Relaxed surfaces of Li3CoH6 (C2/m)

Miller indices refer to the conventional cell with roughly a = 8.0 Å, b = 4.6 Å, c = 4.6 Å, beta = 124.7°. A slab's termination, or an adsorbate's site, needn't be the most stable one. Unless it was free, the lattice is the bulk crystal's, which may come from another functional.

A (110) slab (6 Co, 36 H and 18 Li atoms), relaxed in r2SCAN with the first 22 atoms held:
60
Lattice="4.6153 0 0 -0.0621 8.1033 0 0 0 25.4158" pbc="T T F"
Li -0.02 2.749 10.815
Li 2.256 6.801 10.815
H 0.201 1.138 11.649
H 2.477 5.19 11.649
Li 2.292 1.349 11.744
Li 4.569 5.4 11.744
H 3.098 3.153 11.871
H 0.759 7.205 11.871
H 1.008 3.658 12.021
H 3.285 7.709 12.021
Co 0.001 0.072 12.708
Co 2.277 4.123 12.708
H 1.269 0.538 13.394
H 3.546 4.589 13.394
H 3.795 1.042 13.545
H 1.456 5.093 13.545
Li -0.014 2.847 13.672
Li 2.262 6.898 13.672
H 2.077 3.057 13.767
H 4.354 7.109 13.767
Li 2.298 1.446 14.601
Li -0.041 5.498 14.601
H 2.698 0.461 7.669
Li 4.505 0.395 7.809
H 1.08 1.676 7.909
H 0.194 6.686 7.892
H 2.793 2.591 7.994
H 0.95 4.814 8.039
H 3.479 5.068 7.959
Li 4.569 3.177 8.11
Li 2.201 6.687 8.198
Co 2.284 1.425 8.799
Co 4.567 5.559 8.888
H 3.643 1.374 9.523
Li 2.291 4.21 9.521
H 1.761 0.211 9.614
H 3.563 6.411 9.676
H 4.334 4.32 9.771
H 1.101 5.975 9.791
H 1.706 2.379 9.853
Li -0.037 7.971 10.197
Li 4.591 0.276 15.219
H 3.454 2.272 15.625
H 0.22 3.927 15.644
H 2.848 5.868 15.563
H 0.992 1.836 15.74
H 2.793 8.036 15.801
Li 2.263 4.037 15.894
H 0.912 6.873 15.892
Co -0.012 2.688 16.528
Co 2.27 6.822 16.616
Li 2.354 1.56 17.218
Li -0.014 5.07 17.305
H 3.605 3.433 17.376
H 1.761 5.656 17.422
H 4.36 1.561 17.523
H 1.075 3.179 17.457
H 3.474 6.571 17.507
Li 0.049 7.852 17.607
H 1.856 7.786 17.747

A (110) slab (3 Co, 18 H and 9 Li atoms), relaxed in r2SCAN with the first 10 atoms held:
30
Lattice="4.6153 0 0 2.2766 4.0517 0 0 0 24.582" pbc="T T F"
H 4.816 1.138 10.815
Li 2.292 1.349 10.91
H 3.098 3.153 11.037
H 5.624 3.658 11.188
Co 4.616 0.072 11.874
H 1.269 0.538 12.561
H 3.795 1.042 12.711
Li 4.601 2.847 12.838
H 2.077 3.057 12.933
Li 2.298 1.446 13.767
H 3.08 0.511 7.095
H 1.152 1.173 7.094
H 2.678 2.532 7.069
Li 4.617 2.738 7.13
Co 2.313 1.422 8.034
Li 4.633 0.065 8.189
H 1.84 0.281 8.948
H 3.58 1.59 8.872
H 1.558 2.446 8.894
Li 4.604 2.781 9.71
Li 4.634 0.182 14.262
H 2.954 0.077 15.184
H 5.307 1.846 15.163
H 3.337 2.915 15.198
Co 4.636 2.965 16.051
Li 2.337 1.62 16.351
Li 4.653 0.269 16.81
H 4.028 1.985 17.037
H 5.798 2.907 17.025
H 4.11 3.995 17.038

A (001) slab (6 Co, 36 H and 18 Li atoms), relaxed in r2SCAN with the first 22 atoms held:
60
Lattice="4.6153 0 0 -0.0215 8.0063 0 0 0 25.5534" pbc="T T F"
Li 2.277 1.318 10.861
Li 4.573 5.322 10.861
H 0.78 0.452 11.587
H 3.077 4.455 11.587
Li 4.58 2.652 11.883
Li 2.261 6.655 11.883
H 3.305 0.474 12.113
H 2.056 2.631 12.113
H 0.987 4.477 12.113
H 4.353 6.634 12.113
Co 2.256 3.979 12.777
Co 4.553 7.982 12.777
H 0.159 1.324 13.44
H 3.525 3.482 13.44
H 2.456 5.327 13.44
H 1.206 7.485 13.44
Li 2.25 1.303 13.67
Li 4.547 5.306 13.67
H 1.435 3.504 13.966
H 3.732 7.507 13.966
Li 4.553 2.637 14.692
Li 2.235 6.64 14.692
H 2.67 7.591 7.625
Li 4.461 7.62 7.679
H 1.057 6.392 7.897
H 3.502 3.031 7.987
H 0.97 3.256 8.014
H 2.763 5.455 8.013
H 0.188 1.358 8.051
Li 4.569 4.91 8.113
Li 2.236 1.446 8.263
Co 2.264 6.656 8.781
Co 4.597 2.583 8.933
Li 2.307 3.945 9.504
H 3.619 6.682 9.505
H 1.759 7.893 9.552
H 4.401 3.869 9.724
H 3.591 1.854 9.831
H 1.139 2.222 9.851
H 1.673 5.771 9.89
Li 4.583 0.192 10.042
Li 4.543 7.767 15.511
H 2.838 2.187 15.664
H 3.372 5.737 15.703
H 0.921 6.105 15.722
H 0.11 4.089 15.829
H 2.753 0.066 16.002
H 0.893 1.276 16.049
Li 2.204 4.014 16.049
Co 4.53 5.376 16.62
Co 2.248 1.302 16.772
Li 2.276 6.513 17.291
Li 4.557 3.049 17.44
H 1.749 2.504 17.54
H 3.541 4.703 17.539
H 4.323 6.6 17.502
H 1.009 4.928 17.567
H 3.454 1.566 17.656
Li 0.051 0.339 17.874
H 1.841 0.368 17.928

A (20-1) slab (6 Co, 36 H and 18 Li atoms), relaxed in r2SCAN with the first 22 atoms held:
60
Lattice="4.6782 0 0 0.1037 8.0421 0 0 0 25.3484" pbc="T T F"
Li 4.698 2.672 10.793
Li 2.411 6.693 10.793
H 4.425 1.083 11.652
Li 2.389 1.359 11.706
H 3.193 3.25 11.652
H 2.138 5.104 11.652
Li 0.101 5.38 11.706
H 0.905 7.271 11.652
H 1.119 3.297 12.179
H 3.51 7.318 12.179
Co 2.369 4.009 12.674
Co 4.76 8.03 12.674
H 1.229 0.699 13.169
H 3.62 4.72 13.169
Li 4.637 2.637 13.643
Li 2.35 6.659 13.643
H 3.833 0.746 13.696
H 2.6 2.913 13.696
H 1.546 4.767 13.696
H 0.313 6.934 13.696
Li 2.327 1.324 14.556
Li 4.718 5.345 14.556
H 1.407 1.897 7.555
H 2.63 0.304 7.68
Li 4.466 0.579 7.694
H 4.696 6.603 7.893
H 3.656 4.813 7.998
H 1.113 4.853 8.022
Li 0.223 3.203 8.095
Li 2.318 6.539 8.145
H 3.375 2.178 8.533
Co 2.139 1.275 8.753
Co 4.703 5.456 8.887
H 1.009 0.342 8.966
Li 2.444 4.079 9.579
H 1.553 2.301 9.736
H 1.117 6.099 9.725
H 3.611 6.12 9.71
H 4.677 4.229 9.812
H 2.829 0.519 9.91
Li 4.64 7.779 10.111
Li 0.098 0.238 15.238
H 1.909 7.498 15.439
H 0.061 3.788 15.536
H 1.127 1.897 15.639
H 3.621 1.918 15.624
H 3.185 5.716 15.613
Li 2.294 3.938 15.77
H 3.729 7.675 16.383
Co 0.035 2.562 16.462
Co 2.599 6.742 16.595
H 1.363 5.839 16.815
Li 2.42 1.478 17.203
H 3.625 3.164 17.327
Li 4.516 4.814 17.253
H 1.082 3.204 17.35
H 0.043 1.414 17.455
Li 0.273 7.439 17.655
H 2.108 7.713 17.668
H 3.332 6.12 17.794
